Relaxed crystal structures

Li8CrO6 (P63cm), relaxed in r2SCAN:
{"group": "P6_3cm", "cell": {"a": 5.479, "c": 10.675}, "sites": [["Li", "4b", "1/3", "2/3", 0], ["Li", "6c", 0.3136, 0, 0.1401], ["Li", "6c", 0.3922, 0, 0.7786], ["Cr", "2a", 0, 0, 0.412], ["O", "2a", 0, 0, 0.2418], ["O", "4b", "1/3", "2/3", 0.1903], ["O", "6c", 0.3086, 0, 0.9572]]}

MnScO3 (P63cm), relaxed in r2SCAN:
{"group": "P6_3cm", "cell": {"a": 5.811, "c": 11.182}, "sites": [["Sc", "2a", 0, 0, 0.275], ["Sc", "4b", "1/3", "2/3", 0.2284], ["Mn", "6c", 0.3333, 0, -0.0011], ["O", "6c", 0.302, 0, 0.1665], ["O", "6c", 0.6345, 0, 0.3323], ["O", "2a", 0, 0, 0.4683], ["O", "4b", "1/3", "2/3", 0.024]]}

FeScO3 (P63cm), relaxed in r2SCAN:
{"group": "P6_3cm", "cell": {"a": 5.75, "c": 11.563}, "sites": [["Sc", "2a", 0, 0, 0.273], ["Sc", "4b", "1/3", "2/3", 0.2324], ["Fe", "6c", 0.3339, 0, -0.0014], ["O", "6c", 0.306, 0, 0.1676], ["O", "6c", 0.6385, 0, 0.3321], ["O", "2a", 0, 0, 0.4724], ["O", "4b", "1/3", "2/3", 0.0194]]}

MnVO3 (Cmcm), relaxed in r2SCAN:
{"group": "Cmcm", "cell": {"a": 9.583, "b": 5.59, "c": 11.618}, "sites": [["Mn", "4a", 0, 0, 0], ["Mn", "8e", 0.3354, 0, 0], ["V", "4c", 0, 0.309, 0.25], ["V", "8g", 0.1851, 0.8611, 0.25], ["O", "4c", 0, 0.9784, 0.25], ["O", "8f", 0, 0.3249, 0.084], ["O", "8g", 0.1478, 0.5268, 0.25], ["O", "16h", 0.1768, 0.152, 0.5898]]}

Mn3ScCr2O9 (P63cm), relaxed in r2SCAN:
{"group": "P6_3cm", "cell": {"a": 5.625, "c": 11.328}, "sites": [["Sc", "2a", 0, 0, 0.279], ["Cr", "4b", "1/3", "2/3", 0.2504], ["Mn", "6c", 0.3411, 0, 0.0052], ["O", "6c", 0.3258, 0, 0.1735], ["O", "6c", 0.6318, 0, 0.3354], ["O", "2a", 0, 0, 0.474], ["O", "4b", "1/3", "2/3", 0.0125]]}

Mn3InCr2O9 (P63cm), relaxed in r2SCAN:
{"group": "P6_3cm", "cell": {"a": 5.653, "c": 11.428}, "sites": [["In", "2a", 0, 0, 0.279], ["Cr", "4b", "1/3", "2/3", 0.2597], ["Mn", "6c", 0.3423, 0, 0.0129], ["O", "6c", 0.3379, 0, 0.1806], ["O", "6c", 0.632, 0, 0.3441], ["O", "2a", 0, 0, 0.4911], ["O", "4b", "1/3", "2/3", 0.0178]]}

Mn3Fe2WO9 (P63cm), relaxed in r2SCAN:
{"group": "P6_3cm", "cell": {"a": 5.199, "c": 13.814}, "sites": [["Mn", "4b", "1/3", "2/3", 0.07], ["Mn", "2a", 0, 0, 0.2007], ["Fe", "4b", "1/3", "2/3", 0.2719], ["W", "2a", 0, 0, 0.4273], ["O", "6c", 0.3869, 0, 0.1751], ["O", "6c", 0.7007, 0, 0.3335], ["O", "6c", 0.3038, 0, 0.498]]}

Mn3V2WO9 (P63cm), relaxed in r2SCAN:
{"group": "P6_3cm", "cell": {"a": 5.188, "c": 13.93}, "sites": [["Mn", "4b", "1/3", "2/3", 0.07], ["Mn", "2a", 0, 0, 0.203], ["V", "4b", "1/3", "2/3", 0.2722], ["W", "2a", 0, 0, 0.4291], ["O", "6c", 0.3893, 0, 0.1804], ["O", "6c", 0.698, 0, 0.3359], ["O", "6c", 0.3036, 0, 0.4989]]}

Ni3Fe2TeO9 (P63cm), relaxed in r2SCAN:
{"group": "P6_3cm", "cell": {"a": 5.073, "c": 13.714}, "sites": [["Ni", "4b", "1/3", "2/3", 0.07], ["Ni", "2a", 0, 0, 0.1161], ["Fe", "4b", "1/3", "2/3", 0.2617], ["Te", "2a", 0, 0, 0.414], ["O", "6c", 0.3721, 0, 0.1706], ["O", "6c", 0.6816, 0, 0.3371], ["O", "6c", 0.2959, 0, 0.5057]]}
